Relaxed structures from a DFT study of gaseous SnF(OH)3; name: fluorotrihydroxotin

They can include metastable forms and fragments. An ion may have rearranged or come apart. Learned potentials proposed many of the starting structures.

The neutral form of SnF(OH)3 (1 F, 3 H, 3 O and 1 Sn atoms, singlet), relaxed in ωB97X-D3(BJ):
8
pbc="F F F"
Sn 0.112 -0.152 -0.027
F 0.447 -1.674 -1.132
O 1.679 0.223 1.029
H 2.117 1.039 0.767
O -0.226 1.411 -1.114
H -1.096 1.431 -1.524
O -1.422 -0.668 1.029
H -1.61 -1.61 0.971

The cation of SnF(OH)3 (1 F, 3 H, 3 O and 1 Sn atoms, charge +1, doublet), relaxed in ωB97X-D3(BJ):
8
pbc="F F F"
Sn -0.016 -0.127 -0.499
F 0.262 -1.661 -1.516
O 1.294 -0.094 1.007
H 1.295 0.69 1.586
O -0.501 1.532 -1.251
H -0.648 1.555 -2.207
O -0.913 -0.507 1.245
H -0.772 -1.39 1.635

The anion of SnF(OH)3 (1 F, 3 H, 3 O and 1 Sn atoms, charge -1, doublet), relaxed in ωB97X-D3(BJ):
8
pbc="F F F"
Sn 0.449 -0.477 0.021
F -0.576 -1.546 -1.444
O 1.656 0.606 1.288
H 1.674 1.482 0.886
O 0.049 1.193 -1.033
H -0.493 0.913 -1.777
O -1.07 -0.819 1.284
H -1.689 -1.353 0.775
